Relaxed structures: La2SbTe3

The amount of P in La2SbTe3 was varied, by putting it in place of one Te atom (site 1 of 3) in cells of 48, 24 and 12 atoms. In each cell the atoms and the lattice relaxed.

La2SbTe3 (P4/nmm), relaxed in r2SCAN+D4:
{"group": "P4/nmm", "origin": 2, "cell": {"a": 4.473, "c": 18.944}, "sites": [["La", "2c", 0.25, 0.25, 0.3636], ["La", "2c", 0.25, 0.25, 0.86], ["Sb", "2a", 0.25, 0.75, 0], ["Te", "2b", 0.25, 0.75, 0.5], ["Te", "2c", 0.25, 0.25, 0.1882], ["Te", "2c", 0.25, 0.25, 0.6817]]}

La2SbTe3 (P4/nmm), relaxed in HSE06:
{"group": "P4/nmm", "origin": 2, "cell": {"a": 4.462, "c": 18.937}, "sites": [["La", "2c", 0.25, 0.25, 0.3642], ["La", "2c", 0.25, 0.25, 0.8601], ["Sb", "2a", 0.25, 0.75, 0], ["Te", "2b", 0.25, 0.75, 0.5], ["Te", "2c", 0.25, 0.25, 0.1886], ["Te", "2c", 0.25, 0.25, 0.6819]]}

P substituting for Te (site 1 of 3) in La2SbTe3 (P4/nmm), 4.17% P, relaxed in r2SCAN (doubtful: the cell's symmetry or starting geometry may have kept it from a lower structure):
{"group": "I-4m2", "cell": {"a": 8.924, "c": 38.182}, "sites": [["La", "8i", 0, 0.2428, 0.4319], ["La", "8i", 0, 0.2471, 0.9336], ["La", "8i", 0, 0.2498, 0.1794], ["La", "8i", 0, 0.2506, 0.6797], ["P", "2b", 0, 0, 0.5], ["Sb", "2c", 0, 0.5, 0.25], ["Sb", "2d", 0, 0.5, 0.75], ["Sb", "4e", 0, 0, 0.2498], ["Sb", "8h", 0.2499, 0.2501, 0.25], ["Te", "2a", 0, 0, 0], ["Te", "4f", 0, 0.5, 0.5], ["Te", "8g", 0.2301, 0.2301, 0.5], ["Te", "8i", 0, 0.2493, 0.3441], ["Te", "8i", 0, 0.2493, 0.8448], ["Te", "8i", 0, 0.2519, 0.0903], ["Te", "8i", 0, 0.2536, 0.5914]]}

P substituting for Te (site 1 of 3) in La2SbTe3 (P4/nmm), 4.17% P, relaxed in PBEsol (doubtful: the cell's symmetry or starting geometry may have kept it from a lower structure):
{"group": "I-4m2", "cell": {"a": 8.79, "c": 37.366}, "sites": [["La", "8i", 0, 0.2429, 0.432], ["La", "8i", 0, 0.2476, 0.9335], ["La", "8i", 0, 0.2499, 0.1795], ["La", "8i", 0, 0.2504, 0.6799], ["P", "2b", 0, 0, 0.5], ["Sb", "2c", 0, 0.5, 0.25], ["Sb", "2d", 0, 0.5, 0.75], ["Sb", "4e", 0, 0, 0.2498], ["Sb", "8h", 0.2499, 0.2501, 0.25], ["Te", "2a", 0, 0, 0], ["Te", "4f", 0, 0.5, 0.0002], ["Te", "8g", 0.2318, 0.2318, 0.5], ["Te", "8i", 0, 0.2494, 0.3438], ["Te", "8i", 0, 0.2496, 0.8445], ["Te", "8i", 0, 0.2521, 0.0903], ["Te", "8i", 0, 0.2539, 0.5912]]}

P substituting for Te (site 1 of 3) in La2SbTe3 (P4/nmm), 4.17% P, relaxed in r2SCAN+D4 (doubtful: the cell's symmetry or starting geometry may have kept it from a lower structure):
{"group": "I-4m2", "cell": {"a": 8.892, "c": 37.988}, "sites": [["La", "8i", 0, 0.2429, 0.4318], ["La", "8i", 0, 0.2472, 0.9336], ["La", "8i", 0, 0.2498, 0.1794], ["La", "8i", 0, 0.2506, 0.6798], ["P", "2b", 0, 0, 0.5], ["Sb", "2c", 0, 0.5, 0.25], ["Sb", "2d", 0, 0.5, 0.75], ["Sb", "4e", 0, 0, 0.2498], ["Sb", "8h", 0.2499, 0.2501, 0.25], ["Te", "2a", 0, 0, 0], ["Te", "4f", 0, 0.5, 0], ["Te", "8g", 0.2304, 0.2304, 0.5], ["Te", "8i", 0, 0.2493, 0.344], ["Te", "8i", 0, 0.2494, 0.8448], ["Te", "8i", 0, 0.252, 0.0903], ["Te", "8i", 0, 0.2537, 0.5914]]}

P substituting for Te (site 1 of 3) in La2SbTe3 (P4/nmm), 8.33% P, relaxed in r2SCAN (doubtful: the cell's symmetry or starting geometry may have kept it from a lower structure):
{"group": "I-42m", "cell": {"a": 6.28, "c": 38.17}, "sites": [["La", "8i", 0.24, 0.24, 0.9334], ["La", "8i", 0.2496, 0.2496, 0.6797], ["P", "2a", 0, 0, 0], ["Sb", "4d", 0, 0.5, 0.25], ["Sb", "4e", 0, 0, 0.25], ["Te", "2b", 0, 0, 0.5], ["Te", "4c", 0, 0.5, 0], ["Te", "8i", 0.2446, 0.2446, 0.5908], ["Te", "8i", 0.2487, 0.2487, 0.8448]]}

P substituting for Te (site 1 of 3) in La2SbTe3 (P4/nmm), 8.33% P, relaxed in PBEsol (doubtful: the cell's symmetry or starting geometry may have kept it from a lower structure):
{"group": "I-42m", "cell": {"a": 6.197, "c": 37.19}, "sites": [["La", "8i", 0.2396, 0.2396, 0.9337], ["La", "8i", 0.2496, 0.2496, 0.6799], ["P", "2a", 0, 0, 0], ["Sb", "4d", 0, 0.5, 0.25], ["Sb", "4e", 0, 0, 0.25], ["Te", "2b", 0, 0, 0.5], ["Te", "4c", 0, 0.5, 0], ["Te", "8i", 0.2436, 0.2436, 0.5905], ["Te", "8i", 0.2489, 0.2489, 0.8444]]}

P substituting for Te (site 1 of 3) in La2SbTe3 (P4/nmm), 8.33% P, relaxed in r2SCAN+D4 (doubtful: the cell's symmetry or starting geometry may have kept it from a lower structure):
{"group": "I-42m", "cell": {"a": 6.259, "c": 37.963}, "sites": [["La", "8i", 0.24, 0.24, 0.9334], ["La", "8i", 0.2496, 0.2496, 0.6797], ["P", "2a", 0, 0, 0], ["Sb", "4d", 0, 0.5, 0.25], ["Sb", "4e", 0, 0, 0.25], ["Te", "2b", 0, 0, 0.5], ["Te", "4c", 0, 0.5, 0], ["Te", "8i", 0.2445, 0.2445, 0.5908], ["Te", "8i", 0.2487, 0.2487, 0.8447]]}

P substituting for Te (site 1 of 3) in La2SbTe3 (P4/nmm), 16.7% P, relaxed in r2SCAN (doubtful: the cell's symmetry or starting geometry may have kept it from a lower structure):
12
Lattice="4.3779 0 0 0 4.3779 0 0 0 19.2238" pbc="T T T"
Sb 0 0 0
Sb 2.189 2.189 0
La 2.189 0 2.719
Te 0 2.189 3.672
Te 2.189 0 6.122
La 0 2.189 7.114
P 0 0 9.612
Te 2.189 2.189 9.612
La 2.189 0 12.11
Te 0 2.189 13.101
Te 2.189 0 15.551
La 0 2.189 16.505

P substituting for Te (site 1 of 3) in La2SbTe3 (P4/nmm), 16.7% P, relaxed in PBEsol (doubtful: the cell's symmetry or starting geometry may have kept it from a lower structure):
12
Lattice="4.3199 0 0 0 4.3199 0 0 0 18.7399" pbc="T T T"
Sb 0 0 0
Sb 2.16 2.16 0
La 2.16 0 2.646
Te 0 2.16 3.579
Te 2.16 0 5.971
La 0 2.16 6.946
P 0 0 9.37
Te 2.16 2.16 9.37
La 2.16 0 11.794
Te 0 2.16 12.769
Te 2.16 0 15.161
La 0 2.16 16.094

P substituting for Te (site 1 of 3) in La2SbTe3 (P4/nmm), 16.7% P, relaxed in r2SCAN+D4 (doubtful: the cell's symmetry or starting geometry may have kept it from a lower structure):
12
Lattice="4.3638 0 0 0 4.3638 0 0 0 19.1137" pbc="T T T"
Sb 0 0 0
Sb 2.182 2.182 0
La 2.182 0 2.703
Te 0 2.182 3.651
Te 2.182 0 6.087
La 0 2.182 7.074
P 0 0 9.557
Te 2.182 2.182 9.557
La 2.182 0 12.04
Te 0 2.182 13.026
Te 2.182 0 15.463
La 0 2.182 16.411

P substituting for Te (site 1 of 3) in La2SbTe3 (P4/nmm), 16.7% P, relaxed in HSE06 (doubtful: the cell's symmetry or starting geometry may have kept it from a lower structure):
12
Lattice="4.3477 0 0 0 4.3477 0 0 0 19.1356" pbc="T T T"
Sb 0 0 0
Sb 2.174 2.174 0
La 2.174 0 2.697
Te 0 2.174 3.666
Te 2.174 0 6.081
La 0 2.174 7.082
P 0 0 9.568
Te 2.174 2.174 9.568
La 2.174 0 12.054
Te 0 2.174 13.054
Te 2.174 0 15.47
La 0 2.174 16.439
